Relaxed crystal structures

SrTa2Sb2O9 (I4/mmm), relaxed in HSE06:
{"group": "I4/mmm", "cell": {"a": 3.872, "c": 24.184}, "sites": [["Sr", "2a", 0, 0, 0], ["Sb", "4e", 0, 0, 0.2037], ["Ta", "4e", 0, 0, 0.4117], ["O", "2b", 0, 0, 0.5], ["O", "4d", 0, 0.5, 0.25], ["O", "4e", 0, 0, 0.3339], ["O", "8g", 0, 0.5, 0.0788]]}

PbBi2Nb2O9 (I4/mmm), relaxed in HSE06:
{"group": "I4/mmm", "cell": {"a": 3.9, "c": 24.735}, "sites": [["Pb", "2a", 0, 0, 0], ["Bi", "4e", 0, 0, 0.201], ["Nb", "4e", 0, 0, 0.4123], ["O", "2b", 0, 0, 0.5], ["O", "4d", 0, 0.5, 0.25], ["O", "4e", 0, 0, 0.3374], ["O", "8g", 0, 0.5, 0.08]]}

SrNb2Sb2O9 (I4/mmm), relaxed in HSE06:
{"group": "I4/mmm", "cell": {"a": 3.865, "c": 24.14}, "sites": [["Sr", "2a", 0, 0, 0], ["Sb", "4e", 0, 0, 0.2034], ["Nb", "4e", 0, 0, 0.4114], ["O", "2b", 0, 0, 0.5], ["O", "4d", 0, 0.5, 0.25], ["O", "4e", 0, 0, 0.3339], ["O", "8g", 0, 0.5, 0.0791]]}
